MoFe3B4 (Cc)

MoFe3B4 was modelled from MoMn3B4 (Pm; itself a constructed crystal) by replacing Mn by Fe, then rearranging the Fe and Mo atoms into a pattern of space group Cc.

Structure relaxed by r2SCAN in the program VASP. Relaxed separately: PBEsol (VASP) and the machine-learned potential MACE-MPA-0.

Computing times, on virtual CPUs of a shared Intel Xeon server
Method | k-points | One run
r2SCAN (VASP) | 7×7×7 | not given
r2SCAN (GPAW) | 7×7×7 | 37 min on 8 CPUs
PBEsol (VASP) | 7×7×7 | not given
MACE-MPA-0 | n/a | under 1 s on 1 CPU
PBEsol+DMFT (w2dynamics) | 8×8×8 | not given
One run is the wall time to compute the 16-atom cell from scratch, at fixed geometry with those k-points, plus any analysis of its bands, orbitals and charges, which differs between methods. DMFT's k-points and times are for primitive cells, which can have fewer atoms, and one run covers its bands and all the iterations of its loop.

r2SCAN tends to overstate a metal's moments. Bulk MoFe3B4 (Cc order) was computed with parallel spins. At its relaxed geometry under PBEsol, one antiparallel start ends about 35 meV per magnetic atom higher, and no other order was tried. That test may not hold for r2SCAN, which finds much larger moments.

data_MoFe3B4
_symmetry_space_group_name_H-M 'Cc'
_symmetry_Int_Tables_number 9
_cell_length_a 5.94
_cell_length_b 11.238
_cell_length_c 5.163
_cell_angle_alpha 90
_cell_angle_beta 124.46
_cell_angle_gamma 90
loop_
_atom_site_label
_atom_site_fract_x
_atom_site_fract_y
_atom_site_fract_z
B1 0.0477 0.1378 0.5108
B2 0.0457 0.3625 0.0163
B3 0.4014 0.3976 0.2354
B4 0.4043 0.1048 0.7293
Fe1 0.1615 0.0341 0.2522
Fe2 0.1663 0.5357 0.2483
Fe3 0.2887 0.7116 0.0069
Mo1 0.291 0.2121 0.0083

Property | Method and value
Formation energy (eV/atom) | r2SCAN gives −0.246, PBEsol gives −0.386, MACE-MPA-0 gives −0.346
Spin moment per atom (μB) | r2SCAN gives 0.85, PBEsol gives 0.32
Volume per atom (Å³) | r2SCAN gives 8.88, PBEsol gives 8.43, MACE-MPA-0 gives 8.50
Bulk modulus (GPa) | MACE-MPA-0 gives 244

It has no band gap in r2SCAN, and the states at the Fermi level are mainly Fe d. Dynamical mean-field theory (PBEsol+DMFT in w2dynamics; U = 6.6 eV and J = 0.82 eV on Fe d; U = 3.2 eV and J = 0.53 eV on Mo d) describes the paramagnet at 600 K. Such results depend on U and J. The paramagnet is a metal whose quasiparticles are damped, so its mass enhancement is rough. It has a mass enhancement of 2.2 and unscreened d moments of up to 1.1 μB.

At 0 K, MACE-MPA-0 finds no imaginary vibration in a supercell of 64 atoms. In r2SCAN another ordering, of space group Pm, lies 44 meV/atom lower.